Relaxed surfaces of GdAg2Ir2LiS6O24 (Cc)

Miller indices refer to the conventional cell with roughly a = 7.9 Å, b = 15.5 Å, c = 14.5 Å, beta = 94.3°. A slab's termination, or an adsorbate's site, needn't be the most stable one. Unless it was free, the lattice is the bulk crystal's, which may come from another functional.

A (110) slab (8 Ag, 4 Gd, 8 Ir, 4 Li, 96 O and 24 S atoms, net moment 24.8 μB), relaxed in r2SCAN with the first 60 atoms held:
144
Lattice="8.693 0 0 0.2789 14.3417 0 0 0 30.3804" pbc="T T F"
O 2.463 7.591 12.03
O 1.986 10.021 12.22
O 6.344 1.914 12.279
O 1.747 2.707 12.269
O 6.526 11.832 12.354
O 5.96 8.785 12.479
O 8.847 12.079 13.106
O 8.123 4.73 13.158
O 8.279 9.124 13.202
O 4.028 13.141 13.345
O 4.121 3.534 13.386
O 4.214 10.706 13.362
O 4.315 5.962 13.568
S 6.788 1.642 13.742
S 6.9 8.794 13.735
O 8.228 1.562 13.759
Ag 0.728 6.725 13.928
O 6.117 0.347 14.013
Li 0.875 3.237 13.959
Ir 1.007 10.42 13.97
Ag 1.366 14.058 13.965
S 3.692 4.745 14.13
O 2.244 4.856 14.166
O 6.884 7.408 14.173
S 3.884 11.915 14.158
O 6.308 2.763 14.552
O 2.428 11.791 14.561
O 6.46 9.789 14.66
O 2.245 1.644 14.827
O 1.734 8.751 14.929
O 4.684 11.982 15.369
O 4.187 4.583 15.554
O 8.733 3.801 15.702
O 4.043 8.782 15.694
O 8.756 10.78 15.719
O 8.652 13.251 15.942
Ag 5.352 6.807 16.122
S 2.663 8.741 16.138
S 2.666 1.567 16.213
O 4.188 1.529 16.285
Li 5.585 10.319 16.348
Ir 5.441 3.16 16.362
O 8.639 6.151 16.464
Ag 5.802 13.8 16.507
O 6.688 4.778 16.595
S 8.19 4.751 16.609
S 8.447 11.962 16.566
O 2.196 0.337 16.868
O 2.185 2.79 16.909
O 2.355 7.507 16.878
O 2.403 9.959 16.95
O 6.842 1.809 17.069
O 7.112 11.754 17.102
O 6.462 8.601 17.308
O 0.767 11.934 17.769
O 8.763 8.871 18.015
O 4.648 10.885 18.038
O 4.555 3.519 18.141
O 8.622 4.449 18.067
O 4.506 5.989 18.393
O 5.52 8.973 7.836
O 7.232 2.058 8.021
O 4.3 11.895 8.331
O 3.719 4.224 8.504
O 7.818 8.926 8.668
S 6.356 8.925 8.982
S 6.833 1.9 9.377
O 3.558 6.53 9.398
Ag 0.139 6.957 9.39
Li 0.353 10.212 9.408
S 3.684 12.535 9.439
S 3.245 5.104 9.504
O 2.244 12.229 9.59
O 3.947 13.979 9.616
O 6.165 0.649 9.723
O 1.72 5.035 9.664
Ag 0.852 14.026 9.723
O 6.02 3.081 9.822
O 6.111 7.718 9.844
O 6.192 10.167 9.87
O 2.143 2.019 9.986
Ir 0.656 3.397 10.151
O 1.482 8.839 10.18
O 8.147 1.846 10.281
O 8.035 4.769 10.572
O 3.772 9.168 10.836
O 4.403 12.096 10.807
O 3.759 4.765 10.933
O 8.415 11.273 10.854
S 2.341 8.903 11.346
S 2.375 1.668 11.444
Gd 4.721 6.992 11.453
O 7.863 13.556 11.516
O 3.894 1.673 11.603
Ir 5.069 3.343 11.613
Ir 5.189 10.444 11.584
Gd 5.443 14.019 11.633
O 1.949 0.325 11.757
O 6.11 5.101 11.844
O 7.86 6.747 11.816
S 7.616 5.328 11.929
S 7.964 12.135 11.901
S 7.385 8.346 18.4
O 4.111 13.272 18.372
O 0.063 1.426 18.546
S 7.205 1.418 18.477
Gd 1.137 6.572 18.616
O 6.87 0.01 18.668
O 2.526 4.709 18.75
O 7.517 6.915 18.68
Ir 1.402 10.232 18.712
Ir 1.286 3.073 18.754
S 4.077 4.699 18.898
S 4.119 11.911 18.893
Gd 1.794 13.918 18.963
O 2.69 11.649 19.327
O 6.694 2.33 19.448
O 2.583 1.674 19.485
O 2.185 8.536 19.619
O 7.175 8.906 19.797
O 4.585 8.903 19.881
O 4.836 11.953 20.245
O 4.369 4.454 20.299
Ir 5.915 10.302 20.326
O 0.542 10.508 20.534
O 0.362 12.953 20.484
O 0.427 3.333 20.55
O 0.554 5.772 20.605
S 3.313 8.561 20.706
Li 5.746 3.189 20.846
O 4.56 1.438 20.936
Ag 5.79 6.483 20.86
Ag 6.157 13.921 20.864
S 3.083 1.318 20.962
O 7.141 4.652 21.036
O 7.142 11.662 21.035
O 2.977 14.217 20.95
O 3.467 7.176 21.099
S 8.703 11.722 21.219
S 8.618 4.589 21.276
O 3.07 9.56 21.685
O 2.462 2.123 21.948
O 0.29 11.733 22.606
O 0.254 4.491 22.655

A (110) slab (8 Ag, 4 Gd, 8 Ir, 4 Li, 96 O and 24 S atoms, net moment 30 μB), relaxed in r2SCAN with the first 85 atoms held:
144
Lattice="8.693 0 0 0.2789 14.3417 0 0 0 32.5952" pbc="T T F"
O 2.463 7.591 12.03
O 1.986 10.021 12.22
O 6.344 1.914 12.279
O 1.747 2.707 12.269
O 6.526 11.832 12.354
O 5.96 8.785 12.479
O 8.847 12.079 13.106
O 8.123 4.73 13.158
O 8.279 9.124 13.202
O 4.028 13.141 13.345
O 4.121 3.534 13.386
O 4.214 10.706 13.362
O 4.315 5.962 13.568
S 6.788 1.642 13.742
S 6.9 8.794 13.735
O 8.228 1.562 13.759
Ag 0.728 6.725 13.928
O 6.117 0.347 14.013
Li 0.875 3.237 13.959
Ir 1.007 10.42 13.97
Ag 1.366 14.058 13.965
S 3.692 4.745 14.13
O 2.244 4.856 14.166
O 6.884 7.408 14.173
S 3.884 11.915 14.158
O 6.308 2.763 14.552
O 2.428 11.791 14.561
O 6.46 9.789 14.66
O 2.245 1.644 14.827
O 1.734 8.751 14.929
O 4.684 11.982 15.369
O 4.187 4.583 15.554
O 8.733 3.801 15.702
O 4.043 8.782 15.694
O 8.756 10.78 15.719
O 8.652 13.251 15.942
Ag 5.352 6.807 16.122
S 2.663 8.741 16.138
S 2.666 1.567 16.213
O 4.188 1.529 16.285
Li 5.585 10.319 16.348
Ir 5.441 3.16 16.362
O 8.639 6.151 16.464
Ag 5.802 13.8 16.507
O 6.688 4.778 16.595
S 8.19 4.751 16.609
S 8.447 11.962 16.566
O 2.196 0.337 16.868
O 2.185 2.79 16.909
O 2.355 7.507 16.878
O 2.403 9.959 16.95
O 6.842 1.809 17.069
O 7.112 11.754 17.102
O 6.462 8.601 17.308
O 0.767 11.934 17.769
O 8.763 8.871 18.015
O 4.648 10.885 18.038
O 4.555 3.519 18.141
O 8.622 4.449 18.067
O 4.506 5.989 18.393
S 7.181 1.446 18.5
S 7.3 8.637 18.482
O 0.055 1.389 18.554
Gd 1.014 6.651 18.601
O 4.147 13.243 18.588
O 6.788 0.067 18.741
Ir 1.285 3.048 18.712
Ir 1.444 10.219 18.722
O 2.506 4.727 18.751
S 4.072 4.705 18.896
Gd 1.8 13.809 18.939
S 4.241 11.832 19.017
O 7.42 7.326 19.166
O 2.608 1.648 19.415
O 6.703 2.442 19.405
O 6.943 9.755 19.356
O 2.789 11.567 19.49
O 2.224 8.52 19.615
O 5.11 11.813 20.242
O 4.387 4.464 20.295
O 4.543 8.859 20.339
O 0.385 3.269 20.523
O 0.477 10.44 20.498
O 0.291 12.876 20.481
O 0.579 5.697 20.705
O 7.071 1.871 8.032
O 4.765 9.233 8.011
O 7.226 9.206 8.191
O 3.713 4.18 8.512
S 5.926 9.153 8.827
S 6.728 1.822 9.406
O 3.504 6.475 9.407
S 3.202 5.043 9.509
Ag 8.426 7.604 9.488
O 1.697 4.928 9.675
O 5.989 0.621 9.849
O 5.934 3.045 9.794
O 5.937 7.978 9.781
O 5.912 10.455 9.797
O 2.114 2.01 9.98
Ir 0.585 3.323 10.141
O 1.495 8.837 10.158
O 8.028 1.823 10.298
O 7.986 4.703 10.574
O 8.405 11.211 10.845
O 3.744 4.736 10.945
O 3.767 9.183 10.868
S 2.315 8.904 11.329
S 2.344 1.638 11.434
Gd 4.676 6.991 11.418
Ir 5.157 10.513 11.549
O 7.894 13.541 11.521
O 3.879 1.625 11.569
Ir 5.033 3.32 11.597
O 1.926 0.296 11.727
O 7.803 6.719 11.767
O 6.078 5.074 11.856
S 7.586 5.294 11.915
S 8.002 12.11 11.858
Gd 5.656 14.059 11.872
Li 5.781 3.228 20.831
Ag 5.79 6.469 20.819
S 3.181 8.397 20.844
S 3.097 1.375 20.88
O 4.562 1.393 20.85
Ag 6.254 13.854 21.027
O 2.874 14.277 20.985
O 7.138 4.62 21.106
O 3.268 6.988 21.114
Ir 5.945 10.17 21.111
S 8.625 4.498 21.31
S 8.844 11.649 21.297
O 7.404 11.511 21.722
O 2.517 2.21 21.873
O 2.689 9.243 21.897
O 0.976 11.722 22.499
O 0.259 4.321 22.686
O 5.091 10.371 22.846
O 5.216 12.856 22.959
Ag 2.706 13.524 23.112
Li 2.341 10.491 23.221
S 4.997 11.654 23.778
O 3.543 11.618 24.155
O 5.88 11.468 24.879

A (011) slab (8 Ag, 4 Gd, 8 Ir, 4 Li, 96 O and 24 S atoms, net moment 29.6 μB), relaxed in r2SCAN with the first 67 atoms held:
144
Lattice="8.0598 0 0 0.6016 21.0407 0 0 0 28.6398" pbc="T T F"
O 1.853 8.666 11.988
O 6.184 19.148 11.951
O 3.37 6.777 12.074
O 2.297 15.433 12.101
O 8.038 17.614 12.067
S 4.73 1.292 12.325
O 3.583 17.443 12.266
Ag 3.8 4.423 12.423
O 6.428 5.11 12.407
S 0.994 11.82 12.357
S 2.671 7.782 12.855
O 5.472 14.481 12.936
Ag 7.928 15.166 12.853
S 7.001 18.346 12.896
O 5.72 0.607 13.092
O 8.103 2.264 13.146
O 3.608 1.791 13.212
O 1.897 10.985 13.152
O 8.404 12.815 13.174
O 1.287 4.352 13.443
Li 7.604 0.202 13.524
O 3.707 8.662 13.526
Ir 3.888 10.716 13.534
O 6.175 17.334 13.587
O 7.312 8.475 13.71
O 3.909 12.783 13.65
O 7.7 19.198 13.842
O 4.182 19.551 13.812
O 1.844 7.166 13.915
O 5.862 10.45 13.868
O 2.057 20.773 13.946
S 0.693 3.151 14.079
Gd 7.808 6.127 14.143
S 5.031 13.704 14.084
Gd 4.079 17.181 14.64
S 6.716 9.552 14.689
S 3.081 20.16 14.718
O 4.154 3.986 14.831
O 6.021 12.988 14.823
O 1.596 2.418 14.969
O 7.654 3.791 14.971
O 5.633 5.862 14.979
O 4.354 14.778 15.007
O 1.903 16.367 14.964
O 7.816 10.362 15.185
O 8.09 14.851 15.234
Ir 3.587 2.056 15.265
Li 7.904 12.586 15.258
O 3.463 10.476 15.532
O 2.699 18.986 15.529
O 3.162 0.081 15.648
O 5.561 1.742 15.554
O 7.515 0.435 15.737
O 6.026 8.786 15.703
S 4.794 4.974 15.799
O 1.757 12.2 15.757
S 1.065 15.613 15.909
Ag 3.597 8.055 16.024
Ag 8.131 19.02 16.216
S 2.78 11.474 16.424
O 5.618 18.007 16.359
S 6.415 0.988 16.509
O 3.759 5.702 16.51
O 8.083 5.934 16.567
O 1.141 8.02 16.713
O 1.864 14.671 16.737
O 5.594 4.216 16.798
O 0.3 8.232 7.568
O 1.529 10.233 8.227
O 8.499 15.997 8.288
O 7.23 13.792 8.476
S 1.087 8.816 8.6
O 1.45 13.872 9.049
S 8.287 14.673 8.979
O 2.145 8.007 9.146
Gd 8.291 11.62 9.383
O 0.927 19.045 9.535
O 1.139 0.229 9.571
O 4.251 9.533 9.731
O 3.439 19.463 9.734
O 8.171 9.275 9.773
O 6.061 11.146 9.843
S 2.024 19.947 10.034
Li 3.875 7.602 10.067
Ir 8.442 17.125 10.087
O 2.331 16.935 10.166
O 7.581 4.9 10.278
O 7.85 15.198 10.368
O 5.735 6.477 10.484
S 5.183 10.213 10.589
O 4.28 15.721 10.679
Ag 7.436 2.678 10.846
Ag 3.972 13.398 11.008
S 6.83 5.804 11.135
O 1.639 12.378 11.139
O 4.033 0.356 11.344
S 3.124 16.316 11.315
O 5.907 9.178 11.386
O 5.196 2.435 11.529
O 4.428 11.11 11.576
O 2.08 19.836 11.562
O 7.86 6.833 11.729
Ir 7.88 8.869 11.742
O 7.97 10.926 11.757
Ir 4.064 19.487 11.761
O 8.534 16.675 16.861
Ir 7.586 3.913 16.982
O 3.893 16.553 17.042
O 3.826 12.403 17.066
Ir 3.884 14.493 17.074
O 3.542 2.334 17.253
O 1.501 3.653 17.292
O 6.321 21.032 17.306
O 7.006 2.031 17.468
S 0.522 7.031 17.601
O 2.297 10.677 17.573
O 5.847 14.09 17.56
S 4.963 17.527 17.603
Ag 7.239 9.846 17.846
S 2.451 2.896 18.191
O 7.362 12.327 18.17
Ag 4.042 20.981 18.224
O 7.4 7.567 18.26
O 4.317 18.561 18.359
Li 3.228 5.819 18.538
O 1.409 6.339 18.509
Ir 7.664 15.752 18.513
O 5.884 16.742 18.454
O 4.018 7.621 18.588
S 6.387 13.244 18.714
O 1.854 1.741 18.841
O 5.046 9.817 18.774
O 3.099 3.85 19.061
O 3.639 14.653 19.071
O 1.412 15.475 19.151
Gd 3.454 11.337 19.403
O 5.354 12.583 19.505
S 4.472 8.615 19.561
O 1.888 13.102 19.662
O 7.014 14.27 19.671
S 2.347 14.496 19.856
O 3.256 9.306 20.198
O 5.379 8.14 20.551
O 2.568 14.875 21.206
